Relaxed structures from a DFT study of the rock-salt TiN(001) / fcc Ir(111) junction

They can include metastable forms and reference structures, such as a clean host or a free molecule. Learned potentials proposed many of the starting structures, and made any amorphous part.

The stack (Ir75N55Ti55), relaxed in r2SCAN under constraints:
185
Lattice="9.6331 0 0 -2.9276 10.4292 0 0 0 33" pbc="T T F"
N 0 0 6.5
Ti 4.817 0 6.5
Ti 1.923 0.948 6.5
N 6.74 0.948 6.5
N 3.846 1.896 6.5
Ti 8.663 1.896 6.5
N 0.953 2.844 6.5
Ti 5.77 2.844 6.5
Ti 2.876 3.792 6.5
N 7.693 3.792 6.5
Ti -0.017 4.741 6.5
N 4.799 4.741 6.5
N 1.906 5.689 6.5
Ti 6.723 5.689 6.5
N -0.987 6.637 6.5
Ti 3.829 6.637 6.5
Ti 0.936 7.585 6.5
N 5.752 7.585 6.5
Ti -1.957 8.533 6.5
N 2.859 8.533 6.5
N -0.034 9.481 6.5
Ti 4.782 9.481 6.5
Ti 0 0 8.607
N 4.817 0 8.607
N 1.923 0.948 8.607
Ti 6.74 0.948 8.607
Ti 3.846 1.896 8.607
N 8.663 1.896 8.607
Ti 0.953 2.844 8.607
N 5.77 2.844 8.607
N 2.876 3.792 8.607
Ti 7.693 3.792 8.607
N -0.017 4.741 8.607
Ti 4.799 4.741 8.607
Ti 1.906 5.689 8.607
N 6.723 5.689 8.607
Ti -0.987 6.637 8.607
N 3.829 6.637 8.607
N 0.936 7.585 8.607
Ti 5.752 7.585 8.607
N -1.957 8.533 8.607
Ti 2.859 8.533 8.607
Ti -0.034 9.481 8.607
N 4.782 9.481 8.607
Ti 1.924 0.939 10.679
N 6.74 0.946 10.73
N 3.849 1.895 10.714
Ti 8.658 1.888 10.677
N 0.953 2.844 10.704
Ti 5.77 2.845 10.678
Ti 2.881 3.802 10.678
N 7.69 3.793 10.713
N 4.798 4.744 10.732
Ti -0.02 4.75 10.678
N 1.906 5.692 10.728
Ti 6.715 5.693 10.684
N -0.988 6.638 10.73
Ti 3.829 6.642 10.695
Ti 0.939 7.589 10.699
N 5.753 7.584 10.737
Ti -1.958 8.529 10.701
N 2.859 8.533 10.736
N -0.034 9.48 10.728
Ti 4.783 9.476 10.699
N -2.928 10.427 10.727
Ti 1.894 10.425 10.689
N 4.82 0.001 12.845
N 1.923 0.943 12.821
Ti 6.74 0.946 12.817
Ti 3.851 1.91 12.788
N 8.659 1.887 12.823
Ti 0.95 2.846 12.765
N 5.768 2.845 12.842
N 2.877 3.802 12.825
Ti 7.685 3.788 12.79
N -0.019 4.746 12.822
Ti 4.799 4.745 12.823
Ti 1.906 5.698 12.811
N 6.718 5.69 12.849
Ti -0.997 6.634 12.817
Ti 5.747 7.577 12.832
Ti 2.867 8.539 12.831
Ti -0.024 9.481 12.813
Ti 6.705 10.418 12.807
N 3.828 6.641 12.866
N 0.936 7.587 12.859
N -1.956 8.53 12.856
N 4.785 9.478 12.863
N 0.948 2.842 14.718
N 7.677 3.783 14.747
N 3.852 1.905 14.756
N 1.887 5.693 14.847
N 6.753 0.959 14.866
N 4.786 4.736 14.858
N -0.987 6.625 14.854
N 5.756 7.573 14.869
N 2.861 8.541 14.871
N -0.033 9.49 14.852
N -2.909 10.426 14.851
Ti 4.811 0.033 15.004
Ti 1.933 0.978 14.988
Ti 8.68 1.907 15
Ti 2.852 3.781 14.997
Ti -0.031 4.71 14.993
Ti 6.722 5.66 15.036
Ti 3.817 6.657 15.04
Ti 0.93 7.592 15.012
Ti -1.941 8.524 15.001
Ti 4.802 9.458 15.02
Ti 5.769 2.846 15.062
Ir 3.821 1.915 16.791
Ir 0.951 2.828 16.757
Ir 7.736 3.722 16.782
Ir 0.15 0.058 16.871
Ir 7.013 0.895 16.883
Ir 4.524 4.784 16.867
Ir 1.762 5.648 16.865
Ir -0.958 6.499 16.864
Ir 5.86 7.445 16.868
Ir 2.768 8.781 16.869
Ir -0.04 9.663 16.863
Ir 1.367 10.118 19.03
Ir 1.695 0.336 19.053
Ir 8.728 1.016 19.079
Ir 2.868 4.903 19.094
Ir 0.261 5.573 19.077
Ir 7.285 6.242 19.071
Ir 4.702 6.856 19.113
Ir 2.125 7.502 19.08
Ir -0.483 8.166 19.051
Ir 6.536 8.836 19.065
Ir 3.949 9.509 19.075
Ir 6.148 1.684 19.172
Ir 3.571 2.324 19.204
Ir 0.986 2.965 19.21
Ir 8.036 3.618 19.213
Ir 5.461 4.252 19.18
Ir 5.795 0.144 21.332
Ir 3.2 0.795 21.318
Ir 0.606 1.449 21.332
Ir 1.738 6.022 21.344
Ir -0.857 6.675 21.333
Ir 6.182 7.326 21.334
Ir 3.594 7.975 21.317
Ir 1.003 8.625 21.304
Ir -1.583 9.277 21.31
Ir 5.463 9.929 21.321
Ir 7.642 2.105 21.359
Ir 5.046 2.759 21.374
Ir 2.462 3.424 21.37
Ir -0.11 4.082 21.36
Ir 6.936 4.728 21.351
Ir 4.337 5.366 21.353
Ir 7.28 0.596 23.552
Ir 4.689 1.248 23.552
Ir 2.097 1.899 23.552
Ir -0.494 2.551 23.552
Ir 6.548 3.203 23.552
Ir 3.957 3.855 23.552
Ir 1.365 4.507 23.552
Ir -1.226 5.159 23.552
Ir 5.816 5.81 23.552
Ir 3.225 6.462 23.552
Ir 0.633 7.114 23.552
Ir -1.958 7.766 23.552
Ir 5.084 8.418 23.552
Ir 2.493 9.07 23.552
Ir -0.098 9.721 23.552
Ir -2.69 10.373 23.552
Ir 1.724 0.384 25.783
Ir 8.766 1.036 25.783
Ir 6.175 1.688 25.783
Ir 3.584 2.34 25.783
Ir 0.993 2.991 25.783
Ir 8.034 3.643 25.783
Ir 5.443 4.295 25.783
Ir 2.852 4.947 25.783
Ir 0.261 5.599 25.783
Ir 7.303 6.25 25.783
Ir 4.711 6.902 25.783
Ir 2.12 7.554 25.783
Ir -0.471 8.206 25.783
Ir 6.571 8.858 25.783
Ir 3.979 9.51 25.783
Ir 1.388 10.161 25.783

The stack (Ir75N55Ti55), relaxed in r2SCAN under constraints:
185
Lattice="9.6331 0 0 -2.9276 10.4292 0 0 0 33" pbc="T T F"
N 0 0 6.5
Ti 4.817 0 6.5
Ti 1.923 0.948 6.5
N 6.74 0.948 6.5
N 3.846 1.896 6.5
Ti 8.663 1.896 6.5
N 0.953 2.844 6.5
Ti 5.77 2.844 6.5
Ti 2.876 3.792 6.5
N 7.693 3.792 6.5
Ti -0.017 4.741 6.5
N 4.799 4.741 6.5
N 1.906 5.689 6.5
Ti 6.723 5.689 6.5
N -0.987 6.637 6.5
Ti 3.829 6.637 6.5
Ti 0.936 7.585 6.5
N 5.752 7.585 6.5
Ti -1.957 8.533 6.5
N 2.859 8.533 6.5
N -0.034 9.481 6.5
Ti 4.782 9.481 6.5
Ti 0 0 8.607
N 4.817 0 8.607
N 1.923 0.948 8.607
Ti 6.74 0.948 8.607
Ti 3.846 1.896 8.607
N 8.663 1.896 8.607
Ti 0.953 2.844 8.607
N 5.77 2.844 8.607
N 2.876 3.792 8.607
Ti 7.693 3.792 8.607
N -0.017 4.741 8.607
Ti 4.799 4.741 8.607
Ti 1.906 5.689 8.607
N 6.723 5.689 8.607
Ti -0.987 6.637 8.607
N 3.829 6.637 8.607
N 0.936 7.585 8.607
Ti 5.752 7.585 8.607
N -1.957 8.533 8.607
Ti 2.859 8.533 8.607
Ti -0.034 9.481 8.607
N 4.782 9.481 8.607
N 0 -0.001 10.737
Ti 4.82 0.004 10.699
Ti 1.922 0.944 10.701
N 6.74 0.948 10.736
N 3.847 1.895 10.728
Ti 8.664 1.891 10.699
N 0.953 2.842 10.727
Ti 5.775 2.84 10.689
Ti 2.878 3.783 10.678
N 7.694 3.79 10.73
Ti -0.022 4.732 10.677
N 4.802 4.739 10.714
N 1.906 5.689 10.704
Ti 6.723 5.689 10.678
N -0.99 6.638 10.713
Ti 3.834 6.646 10.678
Ti 0.933 7.594 10.678
N 5.752 7.588 10.732
Ti -1.964 8.538 10.684
N 2.859 8.536 10.728
N -0.035 9.482 10.73
Ti 4.782 9.487 10.695
Ti 6.748 0.954 12.831
Ti 3.858 1.897 12.813
Ti 0.954 2.833 12.807
N 5.774 2.845 12.845
N 2.877 3.787 12.821
Ti 7.693 3.79 12.817
N -0.02 4.732 12.823
Ti 4.804 4.753 12.788
Ti 1.905 5.69 12.765
N 6.722 5.689 12.841
Ti -0.994 6.632 12.789
N 3.831 6.646 12.825
N 0.935 7.591 12.822
Ti 5.753 7.589 12.823
N -1.962 8.535 12.848
Ti 2.86 8.542 12.811
Ti -0.043 9.479 12.817
Ti 6.7 10.421 12.832
N 4.817 0.003 12.858
N 1.925 0.945 12.856
N 8.666 1.893 12.864
N 4.782 9.485 12.865
N 1.902 5.687 14.717
N -1.002 6.628 14.747
N 4.806 4.75 14.756
N 2.841 8.537 14.848
N 6.742 0.956 14.871
N 3.848 1.906 14.853
N 0.973 2.841 14.851
N 7.706 3.803 14.866
N 5.74 7.581 14.858
N -0.033 9.47 14.854
N -2.924 10.418 14.87
Ti 4.81 0.007 15.011
Ti 1.94 0.939 15.002
Ti 8.683 1.873 15.02
Ti 5.764 2.877 15.006
Ti 2.886 3.823 14.988
Ti 0 4.751 14.999
Ti 3.806 6.626 14.998
Ti 0.923 7.555 14.992
Ti -1.956 8.503 15.033
Ti 4.771 9.502 15.039
Ti 6.723 5.689 15.061
Ir 4.775 4.764 16.791
Ir 1.903 5.674 16.757
Ir -0.942 6.565 16.782
Ir 6.647 1.191 16.87
Ir 3.841 2.077 16.864
Ir 1.103 2.901 16.871
Ir 7.968 3.737 16.883
Ir 5.482 7.629 16.868
Ir 2.715 8.491 16.865
Ir -0.005 9.338 16.864
Ir -2.817 10.28 16.869
Ir 5.244 2.52 19.034
Ir 3.396 0.569 19.051
Ir 0.782 1.24 19.065
Ir 7.828 1.911 19.076
Ir 2.645 3.168 19.055
Ir 0.046 3.848 19.08
Ir 3.817 7.735 19.095
Ir 1.211 8.405 19.076
Ir -1.398 9.073 19.069
Ir 5.652 9.686 19.11
Ir 3.076 10.335 19.078
Ir 7.098 4.516 19.173
Ir 4.519 5.155 19.206
Ir 1.934 5.797 19.21
Ir -0.648 6.449 19.213
Ir 6.411 7.083 19.18
Ir 7.472 0.376 21.317
Ir 4.882 1.026 21.305
Ir 2.296 1.679 21.311
Ir -0.291 2.33 21.321
Ir 6.745 2.975 21.333
Ir 4.15 3.626 21.32
Ir 1.556 4.28 21.334
Ir 2.688 8.852 21.343
Ir 0.093 9.505 21.333
Ir -2.5 10.157 21.334
Ir -1.041 4.935 21.36
Ir 5.996 5.59 21.375
Ir 3.413 6.254 21.37
Ir 0.84 6.912 21.36
Ir -1.748 7.559 21.351
Ir 5.287 8.196 21.353
Ir 1.92 0.167 23.552
Ir 8.962 0.819 23.552
Ir 6.371 1.471 23.552
Ir 3.779 2.122 23.552
Ir 1.188 2.774 23.552
Ir 8.23 3.426 23.552
Ir 5.639 4.078 23.552
Ir 3.048 4.73 23.552
Ir 0.456 5.382 23.552
Ir 7.498 6.033 23.552
Ir 4.907 6.685 23.552
Ir 2.316 7.337 23.552
Ir -0.276 7.989 23.552
Ir 6.766 8.641 23.552
Ir 4.175 9.293 23.552
Ir 1.584 9.944 23.552
Ir 3.407 0.607 25.783
Ir 0.815 1.259 25.783
Ir 7.857 1.911 25.783
Ir 5.266 2.562 25.783
Ir 2.675 3.214 25.783
Ir 0.083 3.866 25.783
Ir 7.125 4.518 25.783
Ir 4.534 5.17 25.783
Ir 1.943 5.822 25.783
Ir -0.648 6.473 25.783
Ir 6.393 7.125 25.783
Ir 3.802 7.777 25.783
Ir 1.211 8.429 25.783
Ir -1.38 9.081 25.783
Ir 5.662 9.733 25.783
Ir 3.07 10.384 25.783

The stack (Ir74N55Ti55), relaxed in r2SCAN under constraints:
184
Lattice="9.6331 0 0 -2.9276 10.4292 0 0 0 33" pbc="T T F"
N 0 0 6.5
Ti 4.817 0 6.5
Ti 1.923 0.948 6.5
N 6.74 0.948 6.5
N 3.846 1.896 6.5
Ti 8.663 1.896 6.5
N 0.953 2.844 6.5
Ti 5.77 2.844 6.5
Ti 2.876 3.792 6.5
N 7.693 3.792 6.5
Ti -0.017 4.741 6.5
N 4.799 4.741 6.5
N 1.906 5.689 6.5
Ti 6.723 5.689 6.5
N -0.987 6.637 6.5
Ti 3.829 6.637 6.5
Ti 0.936 7.585 6.5
N 5.752 7.585 6.5
Ti -1.957 8.533 6.5
N 2.859 8.533 6.5
N -0.034 9.481 6.5
Ti 4.782 9.481 6.5
Ti 0 0 8.607
N 4.817 0 8.607
N 1.923 0.948 8.607
Ti 6.74 0.948 8.607
Ti 3.846 1.896 8.607
N 8.663 1.896 8.607
Ti 0.953 2.844 8.607
N 5.77 2.844 8.607
N 2.876 3.792 8.607
Ti 7.693 3.792 8.607
N -0.017 4.741 8.607
Ti 4.799 4.741 8.607
Ti 1.906 5.689 8.607
N 6.723 5.689 8.607
Ti -0.987 6.637 8.607
N 3.829 6.637 8.607
N 0.936 7.585 8.607
Ti 5.752 7.585 8.607
N -1.957 8.533 8.607
Ti 2.859 8.533 8.607
Ti -0.034 9.481 8.607
N 4.782 9.481 8.607
N 0 0.002 10.73
Ti 1.914 0.95 10.684
N 6.741 0.949 10.731
N 3.846 1.897 10.713
Ti 8.663 1.9 10.697
N 0.95 2.845 10.707
Ti 5.776 2.846 10.68
Ti 2.868 3.795 10.684
N 7.691 3.792 10.738
Ti -0.021 4.736 10.696
N 4.798 4.74 10.729
N 1.904 5.687 10.728
Ti 6.724 5.685 10.687
N -0.986 6.636 10.726
Ti 3.83 6.638 10.69
Ti 0.937 7.583 10.693
N 5.753 7.584 10.724
Ti -1.957 8.531 10.696
N 2.858 8.534 10.726
N -0.035 9.481 10.721
Ti 4.783 9.485 10.691
Ti 1.891 10.428 10.684
Ti -0.001 0.004 12.819
N 4.819 0.001 12.829
N 1.914 0.952 12.838
Ti 6.751 0.954 12.827
Ti 3.836 1.907 12.786
Ti 0.943 2.841 12.785
N 5.773 2.844 12.841
N 2.862 3.796 12.837
Ti 7.691 3.787 12.84
Ti 4.792 4.734 12.825
Ti 1.901 5.683 12.814
N 6.723 5.687 12.838
Ti -0.983 6.621 12.813
N 3.825 6.639 12.843
N 0.936 7.585 12.84
Ti 5.752 7.58 12.8
N -1.953 8.532 12.835
Ti 2.863 8.54 12.804
Ti -0.034 9.495 12.804
N 4.784 9.482 12.844
N 8.663 1.897 12.862
N -0.019 4.735 12.855
N 3.839 1.902 14.729
N 0.028 -0.001 14.839
N 4.771 4.743 14.827
N 1.899 5.686 14.831
N -0.984 6.634 14.835
N 5.755 7.585 14.827
N 2.861 8.541 14.848
N -0.029 9.484 14.828
N 6.737 0.958 14.869
N 0.937 2.843 14.899
N 7.684 3.782 14.872
Ti 4.807 0.025 14.974
Ti 1.913 0.999 15.023
Ti 8.719 1.909 15.021
Ti 5.741 2.823 15.014
Ti 2.804 3.762 15.012
Ti 0.004 4.699 15.009
Ti 6.724 5.712 14.985
Ti 3.82 6.663 14.986
Ti 0.94 7.596 14.974
Ti -1.928 8.513 14.951
Ti 4.797 9.445 14.98
Ir 3.872 1.891 16.735
Ir 4.527 4.764 16.82
Ir 1.842 5.713 16.815
Ir -0.897 6.483 16.825
Ir 5.837 7.463 16.82
Ir 2.786 8.783 16.843
Ir 0 9.626 16.832
Ir -2.754 10.328 16.829
Ir 7.125 0.831 16.857
Ir 7.304 3.903 16.851
Ir 1.765 0.212 18.997
Ir 8.822 0.894 19.02
Ir 2.939 4.753 19.017
Ir 0.35 5.42 18.996
Ir 7.361 6.071 18.989
Ir 2.208 7.377 19.021
Ir -0.403 8.034 19.009
Ir 6.622 8.69 19.029
Ir 4.04 9.363 19.032
Ir 1.448 9.972 18.991
Ir 6.233 1.531 19.131
Ir 3.646 2.173 19.143
Ir 1.069 2.818 19.113
Ir 8.158 3.45 19.149
Ir 5.558 4.09 19.067
Ir 4.782 6.707 19.059
Ir 5.878 0 21.278
Ir 3.279 0.651 21.264
Ir 0.69 1.306 21.278
Ir 7.726 1.958 21.305
Ir 5.134 2.619 21.308
Ir 2.55 3.279 21.295
Ir -0.02 3.935 21.289
Ir 7.015 4.574 21.288
Ir 4.419 5.22 21.292
Ir 1.822 5.875 21.272
Ir -0.779 6.526 21.268
Ir 6.267 7.174 21.27
Ir 3.681 7.825 21.257
Ir 1.086 8.48 21.254
Ir -1.499 9.128 21.258
Ir 5.549 9.779 21.27
Ir 7.363 0.448 23.488
Ir 4.772 1.099 23.488
Ir 2.181 1.751 23.488
Ir -0.411 2.403 23.488
Ir 6.631 3.055 23.488
Ir 4.04 3.707 23.488
Ir 1.449 4.358 23.488
Ir -1.143 5.01 23.488
Ir 5.899 5.662 23.488
Ir 3.308 6.314 23.488
Ir 0.717 6.966 23.488
Ir -1.874 7.618 23.488
Ir 5.167 8.269 23.488
Ir 2.576 8.921 23.488
Ir -0.015 9.573 23.488
Ir -2.606 10.225 23.488
Ir 1.808 0.236 25.719
Ir 8.85 0.888 25.719
Ir 6.258 1.539 25.719
Ir 3.667 2.191 25.719
Ir 1.076 2.843 25.719
Ir 8.118 3.495 25.719
Ir 5.527 4.147 25.719
Ir 2.935 4.798 25.719
Ir 0.344 5.45 25.719
Ir 7.386 6.102 25.719
Ir 4.795 6.754 25.719
Ir 2.203 7.406 25.719
Ir -0.388 8.058 25.719
Ir 6.654 8.709 25.719
Ir 4.063 9.361 25.719
Ir 1.471 10.013 25.719

The stack (Ir76N55Ti55), relaxed in r2SCAN under constraints:
186
Lattice="9.6331 0 0 -2.9276 10.4292 0 0 0 33" pbc="T T F"
N 0 0 6.5
Ti 4.817 0 6.5
Ti 1.923 0.948 6.5
N 6.74 0.948 6.5
N 3.846 1.896 6.5
Ti 8.663 1.896 6.5
N 0.953 2.844 6.5
Ti 5.77 2.844 6.5
Ti 2.876 3.792 6.5
N 7.693 3.792 6.5
Ti -0.017 4.741 6.5
N 4.799 4.741 6.5
N 1.906 5.689 6.5
Ti 6.723 5.689 6.5
N -0.987 6.637 6.5
Ti 3.829 6.637 6.5
Ti 0.936 7.585 6.5
N 5.752 7.585 6.5
Ti -1.957 8.533 6.5
N 2.859 8.533 6.5
N -0.034 9.481 6.5
Ti 4.782 9.481 6.5
Ti 0 0 8.607
N 4.817 0 8.607
N 1.923 0.948 8.607
Ti 6.74 0.948 8.607
Ti 3.846 1.896 8.607
N 8.663 1.896 8.607
Ti 0.953 2.844 8.607
N 5.77 2.844 8.607
N 2.876 3.792 8.607
Ti 7.693 3.792 8.607
N -0.017 4.741 8.607
Ti 4.799 4.741 8.607
Ti 1.906 5.689 8.607
N 6.723 5.689 8.607
Ti -0.987 6.637 8.607
N 3.829 6.637 8.607
N 0.936 7.585 8.607
Ti 5.752 7.585 8.607
N -1.957 8.533 8.607
Ti 2.859 8.533 8.607
Ti -0.034 9.481 8.607
N 4.782 9.481 8.607
Ti 1.922 0.944 10.692
N 6.741 0.945 10.727
N 3.848 1.895 10.717
Ti 8.662 1.89 10.697
N 0.953 2.842 10.714
Ti 5.776 2.849 10.695
Ti 2.88 3.792 10.687
N 7.691 3.794 10.721
Ti -0.022 4.74 10.694
N 4.805 4.742 10.717
N 1.907 5.689 10.718
Ti 6.725 5.698 10.69
N -0.987 6.637 10.731
Ti 3.834 6.638 10.699
Ti 0.932 7.587 10.686
N 5.749 7.586 10.736
Ti -1.967 8.529 10.71
N 2.854 8.534 10.732
N -0.035 9.479 10.726
Ti 4.78 9.477 10.685
Ti 1.891 10.428 10.682
N 6.701 10.427 10.726
N 4.813 0.006 12.841
Ti 6.74 0.938 12.808
N 1.921 0.951 12.834
Ti 3.86 1.901 12.78
N 8.662 1.896 12.841
Ti 0.962 2.837 12.771
N 5.78 2.844 12.836
N 2.885 3.787 12.828
Ti 7.691 3.806 12.797
N -0.014 4.737 12.816
Ti 4.829 4.738 12.787
Ti 1.897 5.69 12.783
Ti -0.995 6.635 12.822
N 3.824 6.636 12.812
Ti 5.741 7.585 12.834
N -1.968 8.525 12.826
Ti 2.851 8.546 12.827
Ti -0.029 9.481 12.807
Ti 6.682 10.425 12.806
N 6.728 5.702 12.881
N 0.928 7.582 12.853
N 4.775 9.479 12.87
N 3.862 1.903 14.815
N 0.968 2.842 14.836
N 7.7 3.802 14.848
N 4.832 4.735 14.841
N 1.923 5.669 14.835
N 2.813 8.552 14.844
N 9.609 0.012 14.864
N 6.737 0.948 14.855
Ti 0.014 4.671 14.911
N -0.942 6.618 14.899
Ti 3.787 6.555 14.883
N 5.668 7.592 14.932
Ti -1.947 8.617 14.918
N -0.046 9.491 14.856
Ti 4.789 0.047 15.012
Ti 1.924 1.015 14.965
Ti 8.667 1.892 14.976
Ti 5.803 2.84 14.962
Ti 2.903 3.751 14.977
Ti 0.922 7.57 15.036
Ti 6.747 5.725 15.102
Ti 4.753 9.489 15.085
Ir 3.886 2.016 16.84
Ir 2.514 8.696 16.848
Ir 0.079 0.173 16.887
Ir 6.766 0.972 16.874
Ir 0.959 3.02 16.863
Ir 7.777 3.806 16.867
Ir 4.977 4.637 16.869
Ir 2.266 5.57 16.855
Ir -0.486 6.195 16.898
Ir 4.958 7.419 16.928
Ir -0.186 9.752 16.869
Ir -2.237 7.969 17.282
Ir -0.373 4.363 19.011
Ir 3.001 1.085 19.128
Ir 0.389 1.756 19.121
Ir 7.404 2.4 19.107
Ir 4.806 3.064 19.097
Ir 2.225 3.728 19.079
Ir 6.654 4.984 19.115
Ir 4.062 5.697 19.074
Ir 5.232 10.274 19.117
Ir 5.582 0.453 19.151
Ir 1.467 6.341 19.172
Ir 3.414 8.284 19.185
Ir 0.842 8.929 19.151
Ir -1.781 9.638 19.18
Ir -1.067 6.957 19.295
Ir 5.931 7.609 19.32
Ir 1.87 2.205 21.347
Ir -0.722 2.854 21.35
Ir 0.008 0.255 21.386
Ir 7.046 0.898 21.382
Ir 4.457 1.552 21.366
Ir 6.318 3.498 21.366
Ir 3.725 4.152 21.355
Ir 1.134 4.799 21.351
Ir -1.465 5.44 21.37
Ir 5.574 6.09 21.388
Ir 2.982 6.759 21.375
Ir 0.4 7.426 21.408
Ir -2.184 8.085 21.432
Ir 4.865 8.738 21.414
Ir 2.272 9.369 21.39
Ir -0.32 10.028 21.393
Ir 4.087 0.034 23.591
Ir 1.496 0.686 23.591
Ir 8.537 1.337 23.591
Ir 5.946 1.989 23.591
Ir 3.355 2.641 23.591
Ir 0.764 3.293 23.591
Ir 7.806 3.945 23.591
Ir 5.214 4.596 23.591
Ir 2.623 5.248 23.591
Ir 0.032 5.9 23.591
Ir 7.074 6.552 23.591
Ir 4.482 7.204 23.591
Ir 1.891 7.856 23.591
Ir -0.7 8.507 23.591
Ir 6.342 9.159 23.591
Ir 3.75 9.811 23.591
Ir 5.573 0.474 25.822
Ir 2.982 1.126 25.822
Ir 0.391 1.777 25.822
Ir 7.433 2.429 25.822
Ir 4.841 3.081 25.822
Ir 2.25 3.733 25.822
Ir -0.341 4.385 25.822
Ir 6.701 5.036 25.822
Ir 4.11 5.688 25.822
Ir 1.518 6.34 25.822
Ir -1.073 6.992 25.822
Ir 5.969 7.644 25.822
Ir 3.378 8.296 25.822
Ir 0.786 8.947 25.822
Ir -1.805 9.599 25.822
Ir 5.237 10.251 25.822

The stack (Ir80N55Ti55), relaxed in r2SCAN under constraints:
190
Lattice="9.6331 0 0 -2.9276 10.4292 0 0 0 33" pbc="T T F"
N 0 0 6.5
Ti 4.817 0 6.5
Ti 1.923 0.948 6.5
N 6.74 0.948 6.5
N 3.846 1.896 6.5
Ti 8.663 1.896 6.5
N 0.953 2.844 6.5
Ti 5.77 2.844 6.5
Ti 2.876 3.792 6.5
N 7.693 3.792 6.5
Ti -0.017 4.741 6.5
N 4.799 4.741 6.5
N 1.906 5.689 6.5
Ti 6.723 5.689 6.5
N -0.987 6.637 6.5
Ti 3.829 6.637 6.5
Ti 0.936 7.585 6.5
N 5.752 7.585 6.5
Ti -1.957 8.533 6.5
N 2.859 8.533 6.5
N -0.034 9.481 6.5
Ti 4.782 9.481 6.5
Ti 0 0 8.607
N 4.817 0 8.607
N 1.923 0.948 8.607
Ti 6.74 0.948 8.607
Ti 3.846 1.896 8.607
N 8.663 1.896 8.607
Ti 0.953 2.844 8.607
N 5.77 2.844 8.607
N 2.876 3.792 8.607
Ti 7.693 3.792 8.607
N -0.017 4.741 8.607
Ti 4.799 4.741 8.607
Ti 1.906 5.689 8.607
N 6.723 5.689 8.607
Ti -0.987 6.637 8.607
N 3.829 6.637 8.607
N 0.936 7.585 8.607
Ti 5.752 7.585 8.607
N -1.957 8.533 8.607
Ti 2.859 8.533 8.607
Ti -0.034 9.481 8.607
N 4.782 9.481 8.607
N 9.63 -0.001 10.724
Ti 1.917 0.944 10.694
N 6.735 0.948 10.713
N 3.843 1.895 10.712
Ti 8.658 1.895 10.683
N 0.952 2.843 10.713
Ti 5.765 2.846 10.677
Ti 2.879 3.791 10.676
N 7.694 3.794 10.714
Ti -0.012 4.743 10.681
N 4.803 4.743 10.713
N 1.91 5.689 10.713
Ti 6.729 5.694 10.694
N -0.985 6.638 10.724
Ti 3.834 6.639 10.706
Ti 0.937 7.585 10.71
Ti -1.957 8.533 10.711
Ti 4.782 9.481 10.713
Ti 1.883 10.427 10.707
N 5.754 7.586 10.756
N 2.859 8.533 10.758
N -0.036 9.48 10.758
N 1.913 0.944 12.846
Ti 6.722 0.965 12.845
N 8.653 1.904 12.816
N 5.767 2.85 12.798
N 2.88 3.789 12.796
N -0.007 4.734 12.814
Ti 1.927 5.675 12.849
N 6.733 5.693 12.847
Ti 3.82 1.906 12.866
Ti 0.94 2.849 12.864
Ti 7.703 3.794 12.864
Ti 4.824 4.732 12.867
Ti -0.978 6.638 12.859
N 3.843 6.638 12.853
N 0.943 7.585 12.864
Ti 5.766 7.588 12.863
N -1.958 8.533 12.885
Ti 2.858 8.532 12.874
Ti -0.049 9.476 12.868
N 4.775 9.481 12.866
N 1.874 10.428 12.855
Ti 6.699 10.428 12.859
N 9.575 0.035 14.824
N 6.685 0.97 14.786
N 3.833 1.903 14.788
N 0.96 2.843 14.799
N 7.697 3.795 14.801
N 4.814 4.734 14.791
N 1.959 5.666 14.788
N -0.931 6.6 14.824
N 5.754 7.587 15.003
N 2.855 8.525 14.972
N -0.041 9.473 15
Ti 4.786 0.044 15.097
Ti 3.872 6.593 15.11
Ti 0.928 7.535 15.109
Ti 4.784 9.537 15.099
Ti 1.793 0.988 15.159
Ti 8.536 1.909 15.203
Ti 0.114 4.729 15.226
Ti 6.863 5.649 15.169
Ti -1.968 8.535 15.19
Ti 5.714 2.847 15.258
Ti 2.927 3.79 15.267
Ir 2.872 8.586 17.115
Ir 0.26 9.248 17.149
Ir 5.482 7.902 17.165
Ir 7.674 0.119 17.518
Ir 5.061 0.791 17.525
Ir 2.456 1.438 17.541
Ir 3.589 5.911 17.528
Ir 0.988 6.583 17.513
Ir -1.596 7.245 17.494
Ir -2.299 9.889 17.505
Ir -0.126 2.035 17.552
Ir 6.922 2.657 17.556
Ir 4.322 3.333 17.56
Ir 1.722 4.015 17.565
Ir -0.859 4.658 17.568
Ir 6.191 5.266 17.551
Ir 4.337 8.944 19.6
Ir 1.742 9.604 19.601
Ir 5.059 6.374 19.737
Ir 2.48 7.025 19.717
Ir -0.104 7.676 19.702
Ir 6.929 8.315 19.678
Ir -0.84 10.282 19.71
Ir 9.121 0.501 19.76
Ir 6.532 1.146 19.768
Ir 3.95 1.804 19.775
Ir 1.362 2.466 19.787
Ir 8.4 3.107 19.789
Ir 5.802 3.753 19.792
Ir 3.202 4.413 19.791
Ir 0.6 5.065 19.79
Ir 7.64 5.716 19.783
Ir 3.572 0.276 21.945
Ir 1.377 8.123 21.944
Ir -1.212 8.765 21.943
Ir 5.826 9.406 21.934
Ir 3.234 10.054 21.937
Ir 0.983 0.929 21.97
Ir 8.022 1.58 21.986
Ir 5.432 2.234 21.994
Ir 2.842 2.893 21.997
Ir 0.248 3.548 21.996
Ir 7.287 4.203 21.989
Ir 4.695 4.866 21.977
Ir 2.104 5.524 21.971
Ir -0.488 6.175 21.973
Ir 6.551 6.826 21.967
Ir 3.963 7.476 21.955
Ir 7.65 0.08 24.178
Ir 5.058 0.732 24.178
Ir 2.467 1.384 24.178
Ir -0.124 2.035 24.178
Ir 6.918 2.687 24.178
Ir 4.326 3.339 24.178
Ir 1.735 3.991 24.178
Ir -0.856 4.643 24.178
Ir 6.186 5.295 24.178
Ir 3.594 5.946 24.178
Ir 1.003 6.598 24.178
Ir -1.588 7.25 24.178
Ir 5.454 7.902 24.178
Ir 2.863 8.554 24.178
Ir 0.271 9.205 24.178
Ir -2.32 9.857 24.178
Ir 9.136 0.52 26.409
Ir 6.545 1.172 26.409
Ir 3.954 1.824 26.409
Ir 1.362 2.475 26.409
Ir 8.404 3.127 26.409
Ir 5.813 3.779 26.409
Ir 3.222 4.431 26.409
Ir 0.63 5.083 26.409
Ir 7.672 5.735 26.409
Ir 5.081 6.386 26.409
Ir 2.49 7.038 26.409
Ir -0.102 7.69 26.409
Ir 6.94 8.342 26.409
Ir 4.349 8.994 26.409
Ir 1.758 9.645 26.409
Ir -0.833 10.297 26.409
